Relaxed structures: Na2CdGeSe4

In Na2CdGeSe4, a fraction x of the Se atoms was replaced by S. Every composition used one cell of 8 atoms with 4 of these sites, and the atoms and the lattice relaxed.

Na2CdGeSe4 (I-42m), relaxed in PBEsol (our DFT code):
{"group": "I-42m", "cell": {"a": 7.516, "c": 6.669}, "sites": [["Cd", "2a", 0, 0, 0], ["Ge", "2b", 0, 0, 0.5], ["Na", "4c", 0, 0.5, 0], ["Se", "8i", 0.1783, 0.1783, 0.7167]]}

Na2CdGeSe4 (I-42m), relaxed in vdW-DF3-opt1 (Quantum ESPRESSO):
{"group": "I-42m", "cell": {"a": 7.505, "c": 6.705}, "sites": [["Cd", "2a", 0, 0, 0], ["Ge", "2b", 0, 0, 0.5], ["Na", "4c", 0, 0.5, 0], ["Se", "8i", 0.1796, 0.1796, 0.7159]]}

Na2CdGeSe3S (Cm), relaxed in vdW-DF3-opt1 (Quantum ESPRESSO):
{"group": "Cm", "cell": {"a": 6.657, "b": 10.593, "c": 6.128, "beta": 121.79}, "sites": [["Cd", "2a", 0.4843, 0.5, 0.9793], ["Ge", "2a", 0.0009, 0.5, 0.0036], ["Na", "4b", 0.2603, 0.2379, 0.4953], ["S", "2a", 0.0344, 0.5, 0.6569], ["Se", "2a", 0.3955, 0.5, 0.3649], ["Se", "4b", 0.2821, 0.1796, 0.0024]]}

Na2CdGeSe3S (Cm), relaxed in r2SCAN (our DFT code):
{"group": "Cm", "cell": {"a": 6.702, "b": 10.758, "c": 6.18, "beta": 121.48}, "sites": [["Cd", "2a", 0.4822, 0.5, 0.9766], ["Ge", "2a", 0.001, 0.5, 0.0061], ["Na", "4b", 0.2619, 0.2329, 0.4925], ["S", "2a", 0.0361, 0.5, 0.6664], ["Se", "2a", 0.3892, 0.5, 0.3581], ["Se", "4b", 0.2838, 0.1752, 0.0039]]}

Na2CdGeSe2S2 (C2), relaxed in vdW-DF3-opt1 (Quantum ESPRESSO):
{"group": "C2", "cell": {"a": 9.54, "b": 7.478, "c": 6.604, "beta": 130.87}, "sites": [["Cd", "2a", 0, 0.0239, 0], ["Ge", "2b", 0, 0.9938, 0.5], ["Na", "2a", 0, 0.5336, 0], ["Na", "2b", 0, 0.4811, 0.5], ["S", "4c", 0.1781, 0.1644, 0.4666], ["Se", "4c", 0.1857, 0.8194, 0.8999]]}

Na2CdGeSeS3 (Cm), relaxed in vdW-DF3-opt1 (Quantum ESPRESSO):
{"group": "Cm", "cell": {"a": 6.548, "b": 10.192, "c": 6.016, "beta": 121.11}, "sites": [["Cd", "2a", 0.0068, 0, 0.0219], ["Ge", "2a", 0.0003, 0.5, 0.9959], ["Na", "4b", 0.2583, 0.2595, 0.5062], ["S", "2a", 0.46, 0, 0.3451], ["S", "4b", 0.2076, 0.3247, 0.9957], ["Se", "2a", 0.1013, 0, 0.6332]]}

Na2CdGeSeS3 (Cm), relaxed in r2SCAN (our DFT code):
{"group": "Cm", "cell": {"a": 6.587, "b": 10.329, "c": 6.053, "beta": 120.58}, "sites": [["Cd", "2a", 0.0086, 0, 0.0266], ["Ge", "2a", 0.4991, 0, 0.9921], ["Na", "4b", 0.2596, 0.2643, 0.5109], ["S", "2a", 0.4571, 0, 0.3354], ["S", "4b", 0.2047, 0.3286, 0.9926], ["Se", "2a", 0.1066, 0, 0.6389]]}

Na2CdGeS4 (I-42m), relaxed in PBEsol (our DFT code):
{"group": "I-42m", "cell": {"a": 7.173, "c": 6.45}, "sites": [["Cd", "2a", 0, 0, 0], ["Ge", "2b", 0, 0, 0.5], ["Na", "4c", 0, 0.5, 0], ["S", "8i", 0.1746, 0.1746, 0.712]]}

Na2CdGeS4 (I-42m), relaxed in vdW-DF3-opt1 (Quantum ESPRESSO):
{"group": "I-42m", "cell": {"a": 7.15, "c": 6.482}, "sites": [["Cd", "2a", 0, 0, 0], ["Ge", "2b", 0, 0, 0.5], ["Na", "4c", 0, 0.5, 0], ["S", "8i", 0.1762, 0.1762, 0.7109]]}

Na2CdGeS4 (I-42m), relaxed in r2SCAN (our DFT code):
{"group": "I-42m", "cell": {"a": 7.237, "c": 6.518}, "sites": [["Cd", "2a", 0, 0, 0], ["Ge", "2b", 0, 0, 0.5], ["Na", "4c", 0, 0.5, 0], ["S", "8i", 0.1726, 0.1726, 0.7091]]}
